Relaxed structures from a DFT study of HF adsorbed on α-cristobalite SiO2(101) with 4.9 NH2 per nm²

They can include metastable forms and reference structures, such as a clean host or a free molecule. Learned potentials proposed many of the starting structures, and made any amorphous part.

A slab (FH25N8O56Si32), relaxed in r2SCAN+rVV10 with the first 40 atoms held:
122
Lattice="12.8567 0 0 -2.0524 12.6918 0 0 0 26" pbc="T T F"
H 7.08 2.814 5
H 3.353 5.987 5
H -0.375 9.16 5
H 8.755 12.333 5
H 1.73 0.184 5.474
H 10.859 3.357 5.474
H 7.132 6.53 5.474
H 3.405 9.703 5.474
O 5.86 1.102 6.332
O 2.133 4.275 6.332
O 11.262 7.448 6.332
O 7.535 10.621 6.332
Si 6.589 2.542 6.355
Si 2.862 5.715 6.355
Si -0.866 8.888 6.355
Si 8.264 12.061 6.355
Si 2.254 0.294 6.843
O 9.267 0.518 6.773
Si 11.383 3.467 6.843
O 5.539 3.691 6.773
Si 7.656 6.64 6.843
O 1.812 6.864 6.773
Si 3.929 9.813 6.843
O 10.941 10.037 6.773
O 0 2.816 6.898
O 9.129 5.989 6.898
O 5.402 9.162 6.898
O 1.675 12.335 6.898
Si 5.232 0.017 7.345
O 2.383 1.84 7.29
Si 1.505 3.19 7.345
O 11.512 5.013 7.29
Si 10.634 6.363 7.345
O 7.785 8.186 7.29
Si 6.907 9.536 7.345
O 4.058 11.358 7.29
O 7.806 2.577 7.414
O 4.078 5.75 7.414
O 0.351 8.923 7.414
O 9.48 12.096 7.414
Si 5.375 4.891 7.849
Si 1.646 8.065 7.848
Si 10.78 11.241 7.844
Si 9.103 1.718 7.85
O 10.407 2.673 7.865
O 6.679 5.846 7.867
O 2.956 9.013 7.867
O -0.773 12.194 7.863
O 5.277 0.652 8.825
O 1.55 3.836 8.819
O 10.635 6.985 8.835
O 6.971 10.147 8.838
O 8.904 1.137 9.344
O 5.161 4.313 9.342
O 1.418 7.503 9.347
O 10.59 10.667 9.337
Si 4.691 0.408 10.304
O 0.153 2.196 10.307
Si 0.95 3.601 10.293
Si 10.06 6.774 10.328
O 5.581 8.504 10.336
Si 6.37 9.922 10.313
O 1.874 11.674 10.326
O 9.274 5.361 10.392
O -0.061 4.806 10.644
O 5.346 11.127 10.631
O 3.662 1.598 10.658
O 9.062 7.982 10.709
Si 9.491 1.303 10.843
Si 5.747 4.473 10.841
Si 1.989 7.662 10.848
Si -1.684 10.866 10.831
O 10.965 0.658 10.949
O 7.22 3.834 10.937
O 3.461 6.995 10.933
O -0.219 10.199 10.96
O -1.546 12.425 11.241
O 9.605 2.859 11.27
O 5.852 6.038 11.26
Si 4.974 7.389 11.324
O 2.134 9.205 11.308
O 5.893 0.424 11.385
Si 12.48 1.085 11.358
O 2.15 3.602 11.375
Si 8.731 4.218 11.401
O 11.284 6.798 11.382
O 7.52 9.913 11.447
Si 1.297 10.596 11.385
Si 3.455 2.736 11.801
Si -0.283 5.918 11.806
O 10.163 10.13 11.845
Si 5.149 12.248 11.794
O 8.506 0.517 11.863
O 4.759 3.699 11.863
O 1.028 6.876 11.886
Si 8.889 9.13 11.859
N -0.177 1.729 12.926
N 1.503 11.254 12.946
N 8.894 4.756 13.013
N 5.04 7.996 12.964
H 5.218 8.998 13.046
H -0.395 2.713 13.065
H 1.335 12.25 13.066
N 3.206 2.01 13.322
N -0.559 5.179 13.315
H 8.327 5.55 13.294
N 4.912 11.488 13.301
H 4.184 7.814 13.479
N 8.784 8.59 13.451
H 2.233 1.906 13.588
H 11.325 5.125 13.598
H 3.945 11.405 13.594
H 12.342 1.187 13.708
H 8.777 4.033 13.711
H 6.067 7.195 13.743
H 1.12 10.747 13.73
H 8.08 7.944 13.782
H 9.647 8.478 13.959
H 3.771 2.311 14.101
H 0.045 5.387 14.093
H 5.514 11.729 14.072
F 6.749 6.657 14.254

A slab (FH25N8O56Si32), relaxed in r2SCAN+rVV10 with the first 40 atoms held:
122
Lattice="12.8567 0 0 -2.0524 12.6918 0 0 0 26" pbc="T T F"
H 7.08 2.814 5
H 3.353 5.987 5
H -0.375 9.16 5
H 8.755 12.333 5
H 1.73 0.184 5.474
H 10.859 3.357 5.474
H 7.132 6.53 5.474
H 3.405 9.703 5.474
O 5.86 1.102 6.332
O 2.133 4.275 6.332
O 11.262 7.448 6.332
O 7.535 10.621 6.332
Si 6.589 2.542 6.355
Si 2.862 5.715 6.355
Si -0.866 8.888 6.355
Si 8.264 12.061 6.355
Si 2.254 0.294 6.843
O 9.267 0.518 6.773
Si 11.383 3.467 6.843
O 5.539 3.691 6.773
Si 7.656 6.64 6.843
O 1.812 6.864 6.773
Si 3.929 9.813 6.843
O 10.941 10.037 6.773
O 0 2.816 6.898
O 9.129 5.989 6.898
O 5.402 9.162 6.898
O 1.675 12.335 6.898
Si 5.232 0.017 7.345
O 2.383 1.84 7.29
Si 1.505 3.19 7.345
O 11.512 5.013 7.29
Si 10.634 6.363 7.345
O 7.785 8.186 7.29
Si 6.907 9.536 7.345
O 4.058 11.358 7.29
O 7.806 2.577 7.414
O 4.078 5.75 7.414
O 0.351 8.923 7.414
O 9.48 12.096 7.414
Si 5.374 4.89 7.846
Si 1.652 8.067 7.847
Si 9.102 1.72 7.852
O 10.409 2.672 7.866
O 6.681 5.842 7.865
O 2.953 9.023 7.863
Si 10.778 11.238 7.852
O -0.774 12.192 7.865
O 5.263 0.658 8.822
O 1.538 3.817 8.831
O 10.688 6.981 8.836
O 6.933 10.161 8.83
O 5.149 4.289 9.326
O 1.466 7.494 9.343
O 8.888 1.178 9.359
O 10.577 10.673 9.352
Si 4.663 0.424 10.297
O 0.156 2.158 10.325
Si 0.943 3.571 10.304
O 9.263 5.33 10.295
Si 10.053 6.745 10.294
O 5.517 8.546 10.348
Si 6.331 9.942 10.309
O 1.83 11.699 10.32
O 3.633 1.617 10.649
O 9.031 7.946 10.626
O 5.334 11.164 10.648
O -0.076 4.768 10.672
Si 5.723 4.48 10.825
Si 9.456 1.331 10.865
O 7.193 3.817 10.93
Si 2.024 7.678 10.851
Si -1.715 10.831 10.861
O 10.927 0.681 10.961
O 3.488 7.025 11.012
O -0.239 10.197 10.98
O 5.878 6.041 11.193
O 9.578 2.887 11.329
Si 8.692 4.242 11.345
O 2.134 9.232 11.284
O -1.619 12.382 11.317
O 5.86 0.45 11.38
Si 12.446 1.069 11.382
O 2.122 3.594 11.407
O 11.216 6.736 11.427
Si 5.026 7.404 11.391
O 7.545 9.951 11.378
Si 1.283 10.606 11.382
Si 3.446 2.743 11.806
Si -0.291 5.917 11.791
O 0.984 6.913 11.829
Si 8.844 9.073 11.786
Si 5.114 12.28 11.808
O 8.468 0.556 11.883
O 4.736 3.716 11.85
O 10.151 10.03 11.863
N -0.228 1.731 12.949
N 8.723 4.927 12.945
N 1.498 11.262 12.941
H 8.96 5.92 12.989
N 5.336 7.939 12.97
H 12.274 2.674 13.081
H 1.324 12.255 13.075
N 3.225 2.016 13.332
N -0.534 5.18 13.323
N 8.646 8.289 13.29
H 5.041 8.857 13.274
N 4.865 11.549 13.324
H 7.678 8.07 13.513
H 2.263 1.921 13.631
H 9.34 4.435 13.579
H 3.893 11.419 13.582
H 12.339 1.153 13.726
H 7.302 5.109 13.712
H 5.347 7.253 13.712
H 1.161 10.739 13.735
H 0.313 4.869 13.782
H 11.784 5.725 13.983
H 3.824 2.306 14.09
H 9.104 8.696 14.092
H 5.419 11.85 14.11
F 6.49 5.321 14.213
